Relaxed surfaces of CoGe2 (Fm-3m)

Miller indices refer to the conventional cell with roughly a = 5.6 Å. A slab's termination, or an adsorbate's site, needn't be the most stable one. Unless it was free, the lattice is the bulk crystal's, which may come from another functional.

A (111) slab (5 Co and 10 Ge atoms), relaxed in PBEsol:
15
Lattice="3.9518 0 0 -1.9759 3.4224 0 0 0 28.5399" pbc="T T F"
Ge 1.976 1.141 7.067
Co 0 0 7.83
Ge 0 2.282 8.619
Ge 0 0 10.225
Co 0 2.282 11.057
Ge 1.976 1.141 11.842
Ge 0 2.282 13.478
Co 1.976 1.141 14.27
Ge 0 0 15.062
Ge 1.976 1.141 16.697
Co 0 0 17.483
Ge 0 2.282 18.315
Ge 0 0 19.921
Co 0 2.282 20.71
Ge 1.976 1.141 21.472

A (331) slab (10 Co and 20 Ge atoms), relaxed in PBEsol:
30
Lattice="3.9518 0 0 1.9759 8.6128 0 0 0 26.2003" pbc="T T F"
Ge 1.976 1.347 7.127
Co 1.976 8.581 7.43
Ge 3.952 7.261 7.694
Ge 3.952 4.501 8.269
Co 1.976 3.205 8.597
Ge 3.952 1.81 8.927
Ge 1.976 7.674 9.597
Co 3.952 6.327 9.929
Ge 1.976 4.982 10.206
Ge 1.976 2.269 10.843
Co 3.952 0.911 11.158
Ge 3.952 8.175 11.495
Ge 3.952 5.424 12.159
Co 1.976 4.073 12.463
Ge 3.952 2.724 12.774
Ge 1.976 8.608 13.426
Co 3.952 7.26 13.737
Ge 1.976 5.908 14.042
Ge 1.976 3.158 14.705
Co 3.952 1.808 15.042
Ge 1.976 0.45 15.357
Ge 3.952 6.351 15.994
Co 1.976 5.006 16.271
Ge 3.952 3.659 16.603
Ge 3.952 0.91 17.273
Co 3.952 8.127 17.604
Ge 1.976 6.832 17.931
Ge 1.976 4.072 18.506
Co 3.952 2.752 18.771
Ge 1.976 1.373 19.074

A (110) slab (16 Co and 32 Ge atoms), relaxed in PBEsol:
48
Lattice="3.9518 0 0 0 11.1774 0 0 0 29.8273" pbc="T T F"
Co 0 0 7.175
Ge 1.976 1.365 7.155
Ge 1.976 9.812 7.155
Ge 0 4.177 8.944
Ge 0 7.001 8.944
Ge 0 1.425 9.037
Co 1.976 2.856 8.996
Co 1.976 8.322 8.996
Ge 0 9.753 9.037
Co 0 5.589 10.941
Co 0 0 10.98
Ge 1.976 1.403 10.962
Ge 1.976 4.211 10.957
Ge 1.976 6.967 10.957
Ge 1.976 9.775 10.962
Co 1.976 2.792 12.93
Ge 0 4.18 12.921
Ge 0 6.997 12.921
Co 1.976 8.385 12.93
Ge 0 1.4 12.962
Ge 0 9.778 12.962
Ge 1.976 1.394 14.921
Ge 1.976 4.195 14.906
Co 0 5.589 14.87
Ge 1.976 6.982 14.906
Ge 1.976 9.784 14.921
Co 0 0 14.958
Ge 0 1.409 16.907
Co 1.976 2.797 16.897
Ge 0 4.189 16.865
Ge 0 6.988 16.865
Co 1.976 8.381 16.897
Ge 0 9.769 16.907
Co 0 5.589 18.848
Co 0 0 18.886
Ge 1.976 1.378 18.871
Ge 1.976 4.186 18.865
Ge 1.976 6.991 18.865
Ge 1.976 9.799 18.871
Co 1.976 2.733 20.832
Ge 0 4.164 20.79
Ge 0 7.013 20.79
Co 1.976 8.445 20.832
Ge 0 1.412 20.883
Ge 0 9.766 20.883
Ge 1.976 4.223 22.673
Co 0 5.589 22.653
Ge 1.976 6.954 22.673
